Relaxed surfaces of La5C2Cl9 (P-1)

Miller indices refer to the conventional cell with roughly a = 8.6 Å, b = 8.7 Å, c = 11.9 Å, alpha = 85.0°, beta = 85.8°, gamma = 61.3°. A slab's termination, or an adsorbate's site, needn't be the most stable one. Unless it was free, the lattice is the bulk crystal's, which may come from another functional.

A (221) slab (12 C, 54 Cl and 30 La atoms), relaxed in r2SCAN with the first 48 atoms held:
96
Lattice="8.895 0 0 -4.1289 24.4989 0 0 0 29.9106" pbc="T T F"
Cl 4.486 11.567 12.271
Cl 6.008 3.298 12.495
Cl 7.191 9.18 12.473
Cl 2.238 17.66 12.533
La -1.554 12.151 12.7
La 5.399 17.937 12.745
Cl 2.689 2.659 12.77
Cl 2.385 21.131 12.925
Cl 6.209 15.105 13.081
La -0.63 24.326 13.106
La 1.557 5.613 13.15
Cl 6.66 0.104 13.317
Cl 1.707 8.584 13.377
Cl 2.89 14.466 13.356
Cl 4.412 6.197 13.579
La 0.183 15.3 13.91
Cl -0.843 18.225 14.101
Cl -0.914 21.663 14.162
La 2.208 11.829 14.267
La 5.039 21.51 14.322
Cl 7.77 6.373 14.364
C -0.012 13.003 14.419
C -0.206 11.577 14.722
Cl -0.089 3.151 14.758
C 4.793 19.224 14.794
C 4.6 17.798 15.097
La -0.452 9.291 15.195
La 2.379 18.972 15.25
Cl -3.182 24.428 15.152
Cl 5.502 9.138 15.355
Cl 5.43 12.577 15.415
La 4.404 15.502 15.607
Cl 4.304 0.106 15.937
Cl 2.88 22.217 16.139
Cl 2.056 6.198 16.199
Cl 1.697 16.336 16.161
La 7.159 0.689 16.366
La 5.218 6.475 16.411
Cl -1.621 15.696 16.436
Cl 2.203 9.67 16.591
Cl 6.027 3.643 16.747
La -0.812 12.865 16.772
La -2.754 18.65 16.816
Cl 2.709 3.004 17.022
Cl 2.349 13.141 16.983
Cl -2.603 21.621 17.043
Cl 0.102 19.234 17.246
La 0.001 3.838 17.576
Cl 0.932 23.747 7.763
Cl 1.181 7.709 8.193
Cl 4.582 22.824 8.596
Cl 6.754 5.446 8.835
Cl -0.866 20.574 8.925
Cl 1.743 2.157 9.042
La 0.689 5.045 9.152
La -1.485 23.402 9.178
Cl 7.129 1.793 9.593
La 4.346 2.273 10.305
Cl 3.421 5.222 10.353
La 2.393 23.577 10.39
C 4.243 0.023 10.782
La 0.567 8.487 10.792
C 0.049 23.087 11.078
C 0.202 6.241 11.19
Cl 0.777 11.528 11.195
C -0.007 4.794 11.446
Cl -3.074 20.536 11.611
La -0.114 20.83 11.613
Cl -3.307 24.141 11.621
La 6.677 5.93 11.71
La -0.221 2.473 12.032
Cl -0.962 6.913 17.505
Cl -1.13 10.322 17.815
C -0.214 1.547 18.033
La 4.739 10.019 17.974
Cl 3.642 19.488 18.02
La 2.046 0.389 18.127
Cl 4.795 16.333 18.227
C 8.486 0.115 18.331
C 4.533 7.804 18.38
C 4.4 6.41 18.74
La 4.16 22.354 18.931
La 2.055 7.451 19.005
Cl 5.167 1.203 19.138
La 4.274 4.143 19.402
Cl 1.532 4.851 19.866
Cl 7.214 4.159 19.974
Cl -2.219 22.685 20.057
La 7.874 1.347 20.348
Cl 5.687 10.477 20.502
La 5.684 7.508 20.615
Cl 1.84 1.612 20.727
Cl -0.373 7.941 20.692
Cl 3.071 23.267 21.329
Cl 3.067 8.362 21.411
Cl 4.733 5.153 21.978

A (321) slab (16 C, 72 Cl and 40 La atoms), relaxed in r2SCAN with the first 66 atoms held:
128
Lattice="15.0731 0 0 1.0698 18.8853 0 0 0 30.8775" pbc="T T F"
Cl 12.066 7.924 12.262
Cl 6.984 14.746 13.002
La 8.456 17.568 13.162
La 12.173 13.686 13.315
Cl 2.034 5.852 13.433
La 5.237 12.39 13.425
La 0.858 13.185 13.41
Cl 6.054 1.394 13.507
Cl 13.892 0.206 13.57
Cl 9.681 0.543 13.583
C 13.929 11.984 13.658
C 12.655 11.266 13.808
Cl 9.536 12.669 13.822
Cl 6.55 5.053 13.876
La 13.74 6.118 13.963
Cl 4.667 8.073 14.035
Cl 15.3 8.803 13.977
Cl 5.202 17.516 14.035
Cl 9.107 7.343 14.094
La 10.667 10.029 14.108
Cl 14.871 3.477 14.249
Cl 2.784 11.094 14.195
C 11.752 4.88 14.263
C 10.478 4.162 14.413
Cl 14.726 15.604 14.488
Cl 10.515 15.941 14.501
La 4.097 3.757 14.646
Cl 7.299 10.294 14.638
Cl 3.279 14.753 14.564
La 8.476 2.961 14.661
La 12.234 2.46 14.756
La 1.947 17.464 14.909
Cl 2.349 1.401 15.069
Cl 12.341 8.223 15.809
La 13.813 11.045 15.969
La 2.457 7.163 16.121
La 10.593 5.867 16.232
La 6.214 6.662 16.216
Cl 8.46 18.214 16.24
Cl 12.48 13.756 16.313
Cl 5.245 12.568 16.377
Cl 1.034 12.905 16.389
C 4.212 5.461 16.465
C 2.938 4.743 16.615
Cl 14.892 6.146 16.629
Cl 12.976 17.415 16.683
Cl 10.023 1.55 16.842
Cl 5.583 2.28 16.783
Cl 10.558 10.993 16.842
La 5.093 18.48 16.77
Cl 14.463 0.82 16.901
La 0.95 3.506 16.914
Cl 8.14 4.57 17.001
Cl 6.224 15.839 17.055
C 3.105 17.242 17.069
C 1.831 16.524 17.219
Cl 5.009 9.081 17.295
Cl 0.798 9.418 17.308
Cl 12.656 3.771 17.444
Cl 8.636 8.229 17.371
La 14.902 15.323 17.468
La 10.523 16.119 17.453
La 3.587 14.822 17.563
La 7.303 10.941 17.715
Cl 8.775 13.763 17.875
Cl 2.624 1.699 18.615
Cl 6.422 18.322 7.975
Cl 7.714 11.436 8.446
Cl 11.055 18.057 8.52
Cl 7.577 2.273 8.745
Cl 3.414 9.429 9.085
La 8.542 16.902 9.119
Cl 6.624 14.529 9.364
La 5.124 11.679 9.525
La 9.325 1.002 10.537
La 5.491 1.181 10.458
Cl 8.187 6.816 10.738
Cl 11.849 12.274 10.688
Cl 3.935 18.793 10.748
C 8.521 18.527 10.911
La 8.39 12.58 11.047
Cl 1.203 11.329 11.054
Cl 9.909 15.19 11.099
C 7.299 17.731 11.07
Cl 3.744 13.741 11.237
La 5.386 16.516 11.226
Cl 11.678 2.902 11.312
Cl 9.562 9.985 11.425
C 6.423 11.353 11.531
Cl 14.397 14.521 11.479
Cl 4.07 3.411 11.667
C 5.177 10.581 11.712
Cl 8.229 3.366 11.795
La 13.686 10.412 11.848
La 3.211 9.404 11.946
La 10.31 5.248 12.231
La 7.027 8.964 12.159
La 4.014 4.512 18.805
La 11.48 0.208 18.922
La 7.553 0.66 18.916
La 2.041 18.17 18.999
Cl 10.645 6.19 19.183
C 10.587 17.909 19.17
Cl 2.906 7.195 19.252
C 9.361 17.143 19.396
Cl 6.481 6.408 19.543
Cl 12.069 14.599 19.534
Cl 6.06 18.285 19.532
Cl 1.203 4.318 19.621
La 10.381 11.981 19.624
C 8.439 10.708 19.836
Cl 5.798 13.223 19.803
La 7.489 15.805 19.838
Cl 14.615 17.013 19.772
C 7.176 9.95 19.934
Cl 6.011 2.888 20.073
La 5.148 8.798 20.132
Cl 3.253 15.849 20.218
La 9.124 8.35 20.266
Cl 11.701 9.676 20.349
Cl 9.209 13.639 21.625
La 10.457 17.356 21.557
Cl 11.706 0.162 21.721
Cl 8.225 0.95 21.668
La 7.212 11.481 21.792
Cl 4.659 10.342 22.4
Cl 7.852 16.569 22.508
Cl 8.564 9.249 22.96

A (01-1) slab (8 C, 36 Cl and 20 La atoms), relaxed in r2SCAN with the first 23 atoms held:
64
Lattice="8.6966 0 0 3.5808 14.6416 0 0 0 27.8961" pbc="T T F"
C 6.337 4.047 11.688
Cl 2.853 2.657 11.832
La 7.595 10.309 12.073
La 6.127 13.907 12.139
Cl 8.979 14.396 12.384
Cl 10.44 9.621 12.489
Cl 9.426 5.534 12.826
La 6.477 6.074 12.864
La 5.453 2.456 13.356
Cl 5.056 9.399 13.372
Cl 8.424 2.046 13.668
Cl 3.94 12.719 13.802
Cl 3.887 5.114 14.094
Cl 7.415 12.152 14.387
Cl 8.047 8.183 14.52
Cl 2.718 0.829 14.817
La 2.321 7.773 14.833
La 1.297 4.155 15.324
Cl 7.045 4.694 15.362
Cl 6.03 0.608 15.699
Cl 11.073 10.474 15.805
La 5.228 10.963 16.049
La 3.76 14.562 16.116
Cl 6.857 9.991 6.896
Cl 5.857 5.779 8.021
Cl 3.982 12.661 8.203
Cl 8.08 2.145 8.281
La 6.714 12.239 8.598
Cl 3.017 9.218 8.942
La 5.706 8.586 9.018
Cl 1.776 4.764 9.206
Cl 3.464 0.441 9.291
La 6.274 0.732 9.849
Cl 9.416 12.091 9.865
La 4.509 4.327 9.958
C 5.977 10.631 10.251
La 3.627 11.303 10.747
Cl 7.789 7.701 10.798
La 8.646 3.337 10.873
Cl 0.077 0.03 10.994
C 6.217 2.756 11.015
C 6.054 11.91 10.976
Cl 4.315 6.893 11.164
Cl 4.972 7.68 16.333
C 10.16 6.161 16.541
Cl 3.545 3.338 17
La 7.835 6.877 17.245
C 10.268 7.457 17.212
Cl 7.729 10.383 17.264
C 5.298 12.972 17.279
La 7.746 13.547 17.34
Cl 8.711 2.53 17.442
C 5.408 14.27 17.988
La 3.327 5.946 18.189
La 10.201 9.477 18.33
Cl 10.633 12.781 18.449
Cl 4.34 9.78 18.932
La 2.261 1.746 18.968
Cl 6.04 5.452 18.974
Cl 4.88 0.986 19.204
La 4.665 12.553 19.524
Cl 8.304 8.152 19.875
Cl 2.143 4.377 20.245
Cl 7.327 12.371 20.151

A (101) slab (8 C, 36 Cl and 20 La atoms), relaxed in r2SCAN with the first 23 atoms held:
64
Lattice="8.7422 0 0 -3.0688 13.9646 0 0 0 28.1802" pbc="T T F"
La 6.933 0.752 11.814
C 2.72 4.89 11.987
Cl 6.056 3.723 12.068
La 2.176 11.347 12.23
Cl 0.894 0.016 12.386
Cl 4.172 0.574 12.713
Cl -0.715 10.732 12.937
La 2.834 6.99 13.061
Cl -0.284 6.746 13.19
Cl 4.619 9.899 13.259
La 3.523 3.314 13.699
Cl 0.187 3.064 13.816
Cl 5.274 6.115 14.364
Cl 3.74 13.098 14.364
Cl 1.619 9.167 14.912
La -1.717 8.917 15.03
Cl 5.929 2.332 15.469
Cl 2.09 5.485 15.539
La -1.028 5.241 15.668
Cl 2.521 1.499 15.791
Cl -2.366 11.657 16.016
Cl 0.911 12.214 16.343
La 8.372 0.884 16.499
Cl 2.632 10.613 6.933
Cl 2.869 3.067 8.014
Cl -2.84 13.149 8.319
La 3.051 12.877 8.555
Cl 6.27 9.487 8.821
Cl 2.152 6.369 8.866
Cl 7.041 5.379 9.11
La 3.51 9.167 9.156
Cl 5.351 1.566 9.471
Cl -0.195 2.227 9.852
La 4.3 4.759 9.908
Cl 0.336 12.432 9.95
La 2.501 1.476 10.313
C 3.63 11.26 10.253
La 6.048 11.57 10.73
C 3.757 12.586 10.886
La 0.397 4.747 10.998
Cl 4.86 7.373 11.078
Cl 1.49 8.755 11.183
C 2.622 3.582 11.41
Cl 4.501 8.608 16.634
La 3.544 11.437 16.57
C -0.894 7.326 16.816
La 1.529 7.657 17.4
C -0.789 8.648 17.431
Cl 5.623 4.762 17.642
Cl 0.254 3.498 17.701
C 3.688 13.501 17.776
La 4.48 0.656 17.853
La -0.645 10.794 18.312
C 6.883 0.829 18.506
La 6.157 7.372 18.693
Cl 2.16 10.135 18.842
Cl -1.707 13.674 18.853
La 6.885 2.983 19.505
Cl 3.339 6.823 19.46
Cl 4.166 2.633 19.917
Cl 5.74 10.239 19.883
La 4.247 12.902 19.959
Cl 1.441 13.016 20.377
Cl -1.23 5.692 20.571

A (110) slab (8 C, 36 Cl and 20 La atoms), relaxed in r2SCAN with the first 29 atoms held:
64
Lattice="8.895 0 0 0.1817 12.0337 0 0 0 30.3726" pbc="T T F"
La 4.583 0.529 12.391
C 4.569 10.22 12.605
La 0.904 3.395 12.697
C 4.376 8.77 12.751
Cl 1.188 6.254 12.892
Cl 6.638 3.197 12.983
La 4.13 6.448 12.998
La 6.79 9.148 13.108
Cl 1.713 0.596 13.24
Cl 7.472 11.937 13.172
La 3.027 9.932 14.502
Cl 3.456 3.922 14.677
Cl 6.289 6.329 14.944
Cl 0.172 9.507 15.089
Cl 4.492 0.733 15.284
Cl 0.099 3.993 15.479
Cl 2.877 7.171 15.624
Cl 5.71 9.578 15.89
La 6.139 3.568 16.065
Cl 7.271 0.87 17.328
Cl 1.694 1.563 17.395
La 2.376 4.352 17.459
La 5.036 7.052 17.57
Cl 2.528 10.304 17.585
Cl 7.978 7.246 17.676
C 4.79 4.73 17.816
La 8.262 10.105 17.87
C 4.597 3.28 17.962
La 4.402 0.937 18.177
Cl 0.395 0.869 7.709
Cl 4.634 3.486 7.979
Cl 7.433 5.851 8.156
Cl 1.615 8.693 8.573
La 2.008 2.841 8.885
Cl 2.872 0.099 9.931
Cl 6.11 0.874 9.909
La 6.85 3.68 9.944
La 0.46 6.437 10.105
Cl 3.491 6.414 10.192
Cl 6.81 9.453 10.198
C 0.378 4.048 10.365
La 3.811 9.307 10.392
La 8.818 0.254 10.527
C 0.183 2.583 10.522
Cl 3.598 3.246 11.396
Cl 6.78 6.348 11.63
Cl 1.114 9.561 11.853
Cl 8.067 3.967 18.816
Cl 2.407 7.18 19.049
Cl 5.498 10.237 19.151
La 0.116 1.22 19.804
La 5.325 4.198 20.161
C 8.743 9.44 20.219
C 8.931 10.918 20.16
Cl 2.34 4.075 20.422
La 8.715 6.991 20.444
Cl 5.717 7.139 20.44
La 2.281 9.814 20.574
Cl 2.805 0.627 20.665
Cl 6.26 1.318 20.881
La 6.959 10.436 21.523
Cl 7.533 4.846 22.073
Cl 1.582 7.759 22.499
Cl 4.38 10.056 22.662
